Relaxed crystal structures

Y3PdSn3 (C2/m), relaxed in r2SCAN:
{"group": "C2/m", "cell": {"a": 11.188, "b": 4.524, "c": 14.813, "beta": 109.14}, "sites": [["Y", "4i", 0.0314, 0, 0.3824], ["Y", "4i", 0.0957, 0, 0.9212], ["Y", "4i", 0.2377, 0, 0.2303], ["Pd", "4i", 0.2608, 0, 0.6092], ["Sn", "4i", 0.3609, 0, 0.4552], ["Sn", "4i", 0.3687, 0, 0.9237], ["Sn", "4i", 0.4756, 0, 0.7647]]}

Y3RuSi3 (C2/m), relaxed in r2SCAN:
{"group": "C2/m", "cell": {"a": 10.621, "b": 4.224, "c": 13.585, "beta": 111}, "sites": [["Y", "4i", 0.0213, 0, 0.3761], ["Y", "4i", 0.103, 0, 0.9209], ["Y", "4i", 0.2452, 0, 0.2279], ["Ru", "4i", 0.2525, 0, 0.5857], ["Si", "4i", 0.3601, 0, 0.4571], ["Si", "4i", 0.3901, 0, 0.9251], ["Si", "4i", 0.4475, 0, 0.7614]]}

LaY3Ge3 (R3c), relaxed in r2SCAN:
{"group": "R3c", "cell": {"a": 12.638, "c": 7.883}, "sites": [["La", "6a", 0, 0, 0.13], ["Y", "18b", 0.8771, 0.2534, 0.6259], ["Ge", "18b", 0.8277, 0.044, 0.4193]]}

CaY3Ge3 (R3c), relaxed in r2SCAN:
{"group": "R3c", "cell": {"a": 12.53, "c": 7.749}, "sites": [["Ca", "6a", 0, 0, 0.13], ["Y", "18b", 0.8745, 0.2568, 0.6226], ["Ge", "18b", 0.8282, 0.0451, 0.4182]]}

Y3PuGe3 (R3c), relaxed in r2SCAN:
{"group": "R3c", "cell": {"a": 12.485, "c": 7.774}, "sites": [["Pu", "6a", 0, 0, 0.13], ["Y", "18b", 0.8751, 0.2565, 0.6255], ["Ge", "18b", 0.8325, 0.0448, 0.42]]}

Y3NpGe3 (R3c), relaxed in r2SCAN:
{"group": "R3c", "cell": {"a": 12.548, "c": 7.723}, "sites": [["Np", "6a", 0, 0, 0.13], ["Y", "18b", 0.8758, 0.2547, 0.6204], ["Ge", "18b", 0.8326, 0.0436, 0.4156]]}

Y3UGe3 (R3c), relaxed in r2SCAN:
{"group": "R3c", "cell": {"a": 12.531, "c": 7.719}, "sites": [["U", "6a", 0, 0, 0.13], ["Y", "18b", 0.8755, 0.2553, 0.622], ["Ge", "18b", 0.8329, 0.0438, 0.4172]]}

Y3PuGe3 (C2), relaxed in r2SCAN:
{"group": "C2", "cell": {"a": 12.595, "b": 8.886, "c": 8.822, "beta": 135.11}, "sites": [["Pu", "4c", 0.0592, 0.065, 0.2345], ["Y", "4c", 0.5731, 0.9333, 0.3878], ["Y", "4c", 0.3151, 0.3157, 0.2489], ["Y", "4c", 0.8169, 0.6831, 0.8822], ["Ge", "4c", 0.2583, -0.0018, 0.1292], ["Ge", "2a", 0, 0.3795, 0], ["Ge", "2b", 0, 0.1198, 0.5], ["Ge", "4c", 0.3795, 0.2504, 0.6296]]}

Y3AmGe3 (R3c), relaxed in r2SCAN:
{"group": "R3c", "cell": {"a": 12.484, "c": 7.81}, "sites": [["Am", "6a", 0, 0, 0.13], ["Y", "18b", 0.8755, 0.2569, 0.618], ["Ge", "18b", 0.831, 0.0455, 0.4136]]}
